Relaxed crystal structures

Fe4In2O9 (P-3c1), relaxed in r2SCAN:
{"group": "P-3c1", "cell": {"a": 5.203, "c": 14.013}, "sites": [["Fe", "4d", "1/3", "2/3", 0.024], ["In", "4d", "1/3", "2/3", 0.3116], ["Fe", "4c", 0, 0, 0.1413], ["O", "6f", 0.2812, 0, 0.25], ["O", "12g", 0.0171, 0.3496, 0.9198]]}

Fe4Al2O9 (P-3c1), relaxed in r2SCAN:
{"group": "P-3c1", "cell": {"a": 4.943, "c": 13.481}, "sites": [["Fe", "4d", "1/3", "2/3", 0.0252], ["Al", "4d", "1/3", "2/3", 0.3128], ["Fe", "4c", 0, 0, 0.1473], ["O", "6f", 0.325, 0, 0.25], ["O", "12g", 0.0356, 0.3673, 0.9133]]}

Fe4Al2O9 (P-3c1), relaxed in HSE06:
{"group": "P-3c1", "cell": {"a": 4.951, "c": 13.469}, "sites": [["Fe", "4d", "1/3", "2/3", 0.0247], ["Al", "4d", "1/3", "2/3", 0.3133], ["Fe", "4c", 0, 0, 0.1476], ["O", "6f", 0.3234, 0, 0.25], ["O", "12g", 0.0362, 0.3685, 0.9135]]}

Co2Fe4O9 (P-3c1), relaxed in r2SCAN:
{"group": "P-3c1", "cell": {"a": 4.926, "c": 13.559}, "sites": [["Fe", "4d", "1/3", "2/3", 0.0253], ["Co", "4d", "1/3", "2/3", 0.3202], ["Fe", "4c", 0, 0, 0.1504], ["O", "6f", 0.3193, 0, 0.25], ["O", "12g", 0.0341, 0.3641, 0.9141]]}

Li2Fe2Ru2O9 (P-3c1), relaxed in r2SCAN:
{"group": "P-3c1", "cell": {"a": 5, "c": 13.703}, "sites": [["Fe", "4d", "1/3", "2/3", 0.0127], ["Li", "4d", "1/3", "2/3", 0.2976], ["Ru", "4c", 0, 0, 0.1497], ["O", "6f", 0.2832, 0, 0.25], ["O", "12g", 0.011, 0.3417, 0.92]]}

Li2Fe2Os2O9 (P-3c1), relaxed in r2SCAN:
{"group": "P-3c1", "cell": {"a": 5.019, "c": 13.817}, "sites": [["Fe", "4d", "1/3", "2/3", 0.0126], ["Li", "4d", "1/3", "2/3", 0.2965], ["Os", "4c", 0, 0, 0.1494], ["O", "6f", 0.2839, 0, 0.25], ["O", "12g", 0.0104, 0.3382, 0.92]]}

Mg2Fe2Tc2O9 (P-3c1), relaxed in r2SCAN:
{"group": "P-3c1", "cell": {"a": 5.097, "c": 13.831}, "sites": [["Fe", "4d", "1/3", "2/3", 0.0224], ["Mg", "4d", "1/3", "2/3", 0.3134], ["Tc", "4c", 0, 0, 0.1496], ["O", "6f", 0.2963, 0, 0.25], ["O", "12g", 0.0219, 0.352, 0.9181]]}

Li2Ti2Tc2O9 (P-3c1), relaxed in r2SCAN:
{"group": "P-3c1", "cell": {"a": 5.021, "c": 14.047}, "sites": [["Tc", "4d", "1/3", "2/3", 0.0134], ["Ti", "4d", "1/3", "2/3", 0.3103], ["Li", "4c", 0, 0, 0.1478], ["O", "6f", 0.3411, 0, 0.25], ["O", "12g", 0.0296, 0.3681, 0.9161]]}

Li2Tc4O9 (C2/c), relaxed in r2SCAN:
{"group": "C2/c", "cell": {"a": 8.509, "b": 5.078, "c": 14.216, "beta": 91.75}, "sites": [["Li", "8f", 0.004, 0.0069, 0.3454], ["Tc", "8f", 0.1506, 0.4986, 0.0098], ["Tc", "8f", 0.1699, 0.4984, 0.3191], ["O", "4e", 0, 0.3172, 0.25], ["O", "8f", 0.0076, 0.3321, 0.9102], ["O", "8f", 0.1717, 0.1754, 0.7505], ["O", "8f", 0.1726, 0.1915, 0.4195], ["O", "8f", 0.1802, 0.1589, 0.078]]}

Mg2Ga2Tc2O9 (P-3c1), relaxed in r2SCAN:
{"group": "P-3c1", "cell": {"a": 5.085, "c": 13.756}, "sites": [["Ga", "4d", "1/3", "2/3", 0.0183], ["Mg", "4d", "1/3", "2/3", 0.3143], ["Tc", "4c", 0, 0, 0.1507], ["O", "6f", 0.2977, 0, 0.25], ["O", "12g", 0.0211, 0.359, 0.9197]]}

Zn2Fe2Tc2O9 (P-3c1), relaxed in r2SCAN:
{"group": "P-3c1", "cell": {"a": 5.122, "c": 13.833}, "sites": [["Fe", "4d", "1/3", "2/3", 0.0188], ["Zn", "4d", "1/3", "2/3", 0.3052], ["Tc", "4c", 0, 0, 0.1467], ["O", "6f", 0.2917, 0, 0.25], ["O", "12g", 0.018, 0.3484, 0.9192]]}

Mg2Fe2Re2O9 (P-3c1), relaxed in r2SCAN:
{"group": "P-3c1", "cell": {"a": 5.124, "c": 13.701}, "sites": [["Fe", "4d", "1/3", "2/3", 0.0248], ["Mg", "4d", "1/3", "2/3", 0.3161], ["Re", "4c", 0, 0, 0.1542], ["O", "6f", 0.3084, 0, 0.25], ["O", "12g", 0.0216, 0.3456, 0.9171]]}

Li2Fe2Ru2O9 (Pbcn), relaxed in r2SCAN:
{"group": "Pbcn", "cell": {"a": 8.669, "b": 5.013, "c": 13.702}, "sites": [["Ru", "8d", 0.0032, -0.0002, 0.3508], ["Li", "8d", 0.1653, 0.4995, 0.2102], ["Fe", "8d", 0.3336, 0.0018, 0.4967], ["O", "4c", 0, 0.2813, 0.25], ["O", "8d", 0.1411, 0.859, 0.249], ["O", "8d", 0.1667, 0.1641, 0.4228], ["O", "8d", -0.002, 0.6639, 0.4202], ["O", "8d", 0.8309, 0.1726, 0.4177]]}

Li2Fe2Ru2O9 (P3c1), relaxed in r2SCAN:
{"group": "P3c1", "cell": {"a": 5.004, "c": 13.523}, "sites": [["Li", "2a", 0, 0, 0.13], ["Ru", "2a", 0, 0, 0.3412], ["Fe", "2b", "1/3", "2/3", 0.0209], ["Li", "2b", "1/3", "2/3", 0.3089], ["Fe", "2c", "2/3", "1/3", 0.9713], ["Ru", "2c", "2/3", "1/3", 0.1808], ["O", "6d", 0.3249, 0.0275, 0.2547], ["O", "6d", 0.0229, 0.3375, 0.9181], ["O", "6d", 0.9733, 0.6181, 0.0845]]}
